Relaxed point defects in CdBeTe2 (I-42d)

Each is one defect in a periodic cell, named by the atoms that it adds and removes. Nearby atoms may have rearranged, and its site needn't be the most stable one. Unless it was free, the lattice is the bulk crystal's, which may come from another functional.

One interstitial H atom (Be12Cd12HTe24, charge +1), relaxed in HSE06:
49
Lattice="3.0706 -9.2119 -5.8867 3.0706 9.2119 -5.8867 9.2119 -3.0706 5.8867" pbc="T T T"
Cd 6.146 -3.113 -8.827
Be 9.276 -0.111 -8.77
Cd 5.66 3.396 -8.398
Te 4.612 -4.974 -7.36
Te 7.678 -1.265 -7.353
Te 4.559 1.132 -7.317
Be 6.231 -6.147 -5.978
Cd 3.101 -3.095 -5.904
Cd 9.215 -3.119 -5.877
Be 12.255 -0.054 -5.88
Be 6.166 -0.041 -5.878
Cd 9.221 3.008 -5.859
Be 6.13 6.119 -5.877
Te 5.097 -7.88 -4.57
Te 7.357 -4.662 -4.416
Te 13.472 -4.667 -4.387
Te 4.929 -1.569 -4.425
Te 11.051 -1.57 -4.409
Te 7.362 1.497 -4.414
Te 4.919 4.569 -4.426
H 4.28 -6.77 -3.628
Cd 9.226 -6.186 -2.954
Be 6.14 -3.106 -2.982
Be 12.24 -3.117 -2.957
Cd 3.073 -0.034 -2.967
Be 6.159 3.046 -2.967
Be 12.231 3.083 -2.952
Cd 9.209 -0.031 -2.932
Cd 9.207 6.11 -2.908
Te 10.739 -10.444 -1.457
Te 7.686 -8.029 -1.469
Te 10.736 -4.335 -1.469
Te 1.535 -1.874 -1.477
Te 7.67 -1.904 -1.493
Te 4.645 1.799 -1.512
Te 10.748 1.821 -1.469
Te 7.674 4.25 -1.467
Te 4.636 -4.305 -1.441
Be 9.195 -3.114 -0.017
Cd 6.17 -0.045 -0.008
Be 9.202 3.02 -0.007
Cd 12.17 6.043 -0.047
Cd 12.229 -0.041 0.052
Te 10.356 -7.628 1.417
Te 7.958 -4.61 1.468
Te 4.305 -1.577 1.467
Te 10.399 -1.592 1.483
Te 7.998 1.49 1.471
Be 9.209 -0.041 2.941

One interstitial H atom (Be12Cd12HTe24, atomic moments summing to 0.5 μB), loosely relaxed in HSE06:
49
Lattice="3.0706 -9.2119 -5.8867 3.0706 9.2119 -5.8867 9.2119 -3.0706 5.8867" pbc="T T T"
Cd 6.136 -3.113 -8.799
Be 9.275 -0.091 -8.815
Cd 5.862 3.253 -8.628
Te 7.675 -1.245 -7.359
Te 4.606 -4.973 -7.329
Te 4.547 1.17 -7.296
Be 6.227 -6.188 -5.959
Cd 3.069 -3.119 -5.854
Cd 9.187 -3.108 -5.866
Be 6.141 -0.029 -5.886
Be 12.246 -0.034 -5.871
Cd 9.215 3.046 -5.895
Be 6.143 6.131 -5.868
Te 5.212 -8.001 -4.7
Te 7.341 -4.662 -4.402
Te 13.482 -4.65 -4.375
Te 4.926 -1.569 -4.414
Te 11.046 -1.573 -4.402
Te 7.379 1.506 -4.429
Te 4.926 4.591 -4.409
H 4.002 -6.796 -3.855
Be 6.184 3.054 -2.979
Cd 9.21 -6.175 -2.934
Be 6.127 -3.103 -2.943
Be 12.254 -3.103 -2.922
Cd 3.07 -0.034 -2.937
Cd 9.214 -0.019 -2.931
Be 12.225 3.076 -2.943
Cd 9.236 6.099 -2.896
Te 7.673 -8.027 -1.471
Te 10.739 -4.334 -1.452
Te 1.531 -1.9 -1.488
Te 7.68 -1.885 -1.48
Te 4.675 1.821 -1.534
Te 10.745 -10.449 -1.421
Te 4.614 -4.276 -1.423
Te 10.735 1.832 -1.447
Te 7.675 4.258 -1.445
Be 9.202 -3.101 0
Cd 6.145 -0.041 0.003
Be 9.195 3.03 0.022
Cd 12.229 6.051 -0.021
Cd 12.252 -0.019 0.055
Te 10.313 -7.627 1.452
Te 7.967 -4.612 1.475
Te 4.34 -1.608 1.501
Te 10.406 -1.573 1.501
Te 7.986 1.491 1.491
Be 9.199 -0.039 2.97

One interstitial H atom (Be12Cd12HTe24, charge -1), relaxed in HSE06:
49
Lattice="3.0706 -9.2119 -5.8867 3.0706 9.2119 -5.8867 9.2119 -3.0706 5.8867" pbc="T T T"
Cd 6.141 -0.021 -11.613
Cd 6.19 2.955 -8.866
Be 9.097 -0.029 -8.801
Cd 6.189 -3.199 -8.721
Te 4.437 -4.926 -7.331
H 7.508 -4.406 -7.279
Te 7.651 -1.255 -7.292
Te 4.578 1.18 -7.339
Be 6.728 -5.315 -6.564
Be 6.118 -0.026 -5.877
Be 12.26 -0.047 -5.865
Be 6.113 6.101 -5.902
Cd 9.135 -3.154 -5.833
Te 4.977 -7.712 -4.424
Te 11.05 -1.594 -4.402
Te 4.885 -1.526 -4.375
Te 7.392 1.489 -4.431
Te 4.933 4.552 -4.448
Te 13.486 -4.689 -4.349
Te 7.322 -4.634 -4.285
Be 6.182 3.007 -2.985
Cd 9.192 -6.185 -2.883
Be 6.106 -3.059 -2.906
Be 12.265 -3.126 -2.928
Cd 9.208 -0.059 -2.933
Cd 3.012 -0.001 -2.893
Be 12.256 3.032 -2.921
Cd 9.164 6.107 -2.908
Te 7.659 -8.056 -1.459
Te 4.577 -4.321 -1.474
Te 4.636 1.849 -1.529
Te 10.723 -10.5 -1.429
Te 10.711 -4.307 -1.431
Te 1.488 -1.87 -1.441
Te 7.618 -1.835 -1.416
Te 10.72 1.81 -1.45
Te 7.661 4.239 -1.441
Cd 6.146 -6.163 -0.028
Be 9.165 -3.083 0.017
Cd 12.268 -0.04 0.011
Be 9.195 3.038 0.025
Cd 12.228 -6.136 0.071
Cd 6.049 0.002 0.06
Te 10.407 -7.733 1.523
Te 7.967 -4.632 1.489
Te 4.221 -1.579 1.51
Te 10.387 -1.554 1.493
Te 7.938 1.511 1.492
Be 9.135 -0.045 2.959
